Relaxed crystal structures

MgSnN2 (I41/amd), relaxed in HSE06:
{"group": "I4_1/amd", "origin": 2, "cell": {"a": 4.442, "c": 8.961}, "sites": [["Mg", "4a", 0, 0.75, 0.125], ["Sn", "4b", 0, 0.25, 0.375], ["N", "8e", 0, 0.25, 0.1354]]}
